Relaxed structures: LiO

Hydrostatic pressure was applied to LiO. The atoms and the lattice relaxed at each pressure.

LiO (P-62m), relaxed in LAK (VASP):
{"group": "P-62m", "cell": {"a": 5.33, "c": 3.974}, "sites": [["Li", "3f", 0, 0.3101, 0], ["Li", "3g", 0, 0.644, 0.5], ["O", "2e", 0, 0, 0.3083], ["O", "4h", "1/3", "2/3", 0.1931]]}

LiO (P-62m), relaxed in AM05 (SIESTA):
{"group": "P-62m", "cell": {"a": 5.405, "c": 3.98}, "sites": [["Li", "3f", 0, 0.3094, 0], ["Li", "3g", 0, 0.6429, 0.5], ["O", "2e", 0, 0, 0.3105], ["O", "4h", "1/3", "2/3", 0.1909]]}

LiO (P-62m), at 3 GPa, relaxed in r2SCAN (VASP):
{"group": "P-62m", "cell": {"a": 5.235, "c": 3.919}, "sites": [["Li", "3f", 0, 0.3084, 0], ["Li", "3g", 0, 0.6404, 0.5], ["O", "2e", 0, 0, 0.3077], ["O", "4h", "1/3", "2/3", 0.1939]]}

LiO (P-62m), at 3 GPa, relaxed in PBEsol (VASP):
{"group": "P-62m", "cell": {"a": 5.262, "c": 3.895}, "sites": [["Li", "3f", 0, 0.3081, 0], ["Li", "3g", 0, 0.6416, 0.5], ["O", "2e", 0, 0, 0.3077], ["O", "4h", "1/3", "2/3", 0.194]]}

LiO (P-62m), at 3 GPa, relaxed in LAK (VASP):
{"group": "P-62m", "cell": {"a": 5.268, "c": 3.936}, "sites": [["Li", "3f", 0, 0.309, 0], ["Li", "3g", 0, 0.6428, 0.5], ["O", "2e", 0, 0, 0.3072], ["O", "4h", "1/3", "2/3", 0.1943]]}

LiO (P-62m), at 3 GPa, relaxed in AM05 (SIESTA):
{"group": "P-62m", "cell": {"a": 5.331, "c": 3.933}, "sites": [["Li", "3f", 0, 0.308, 0], ["Li", "3g", 0, 0.6412, 0.5], ["O", "2e", 0, 0, 0.3091], ["O", "4h", "1/3", "2/3", 0.1925]]}

LiO (P-62m), at 6 GPa, relaxed in r2SCAN (VASP):
{"group": "P-62m", "cell": {"a": 5.182, "c": 3.878}, "sites": [["Li", "3f", 0, 0.3071, 0], ["Li", "3g", 0, 0.6414, 0.5], ["O", "2e", 0, 0, 0.3065], ["O", "4h", "1/3", "2/3", 0.1953]]}

LiO (P-62m), at 6 GPa, relaxed in PBEsol (VASP):
{"group": "P-62m", "cell": {"a": 5.206, "c": 3.861}, "sites": [["Li", "3f", 0, 0.3072, 0], ["Li", "3g", 0, 0.6406, 0.5], ["O", "2e", 0, 0, 0.3068], ["O", "4h", "1/3", "2/3", 0.1952]]}

LiO (P-62m), at 6 GPa, relaxed in LAK (VASP):
{"group": "P-62m", "cell": {"a": 5.214, "c": 3.904}, "sites": [["Li", "3f", 0, 0.3079, 0], ["Li", "3g", 0, 0.6414, 0.5], ["O", "2e", 0, 0, 0.3065], ["O", "4h", "1/3", "2/3", 0.1953]]}

LiO (P-62m), at 6 GPa, relaxed in AM05 (SIESTA):
{"group": "P-62m", "cell": {"a": 5.267, "c": 3.895}, "sites": [["Li", "3f", 0, 0.3071, 0], ["Li", "3g", 0, 0.64, 0.5], ["O", "2e", 0, 0, 0.3079], ["O", "4h", "1/3", "2/3", 0.1939]]}

LiO (P-62m), at 9 GPa, relaxed in r2SCAN (VASP):
{"group": "P-62m", "cell": {"a": 5.136, "c": 3.848}, "sites": [["Li", "3f", 0, 0.3066, 0], ["Li", "3g", 0, 0.6406, 0.5], ["O", "2e", 0, 0, 0.3056], ["O", "4h", "1/3", "2/3", 0.1964]]}

LiO (P-62m), at 9 GPa, relaxed in PBEsol (VASP):
{"group": "P-62m", "cell": {"a": 5.157, "c": 3.832}, "sites": [["Li", "3f", 0, 0.3067, 0], ["Li", "3g", 0, 0.6399, 0.5], ["O", "2e", 0, 0, 0.306], ["O", "4h", "1/3", "2/3", 0.1961]]}

LiO (P-62m), at 9 GPa, relaxed in LAK (VASP):
{"group": "P-62m", "cell": {"a": 5.166, "c": 3.875}, "sites": [["Li", "3f", 0, 0.3075, 0], ["Li", "3g", 0, 0.641, 0.5], ["O", "2e", 0, 0, 0.3057], ["O", "4h", "1/3", "2/3", 0.1962]]}

LiO (P-62m), at 9 GPa, relaxed in AM05 (SIESTA):
{"group": "P-62m", "cell": {"a": 5.213, "c": 3.864}, "sites": [["Li", "3f", 0, 0.3062, 0], ["Li", "3g", 0, 0.6391, 0.5], ["O", "2e", 0, 0, 0.3071], ["O", "4h", "1/3", "2/3", 0.195]]}
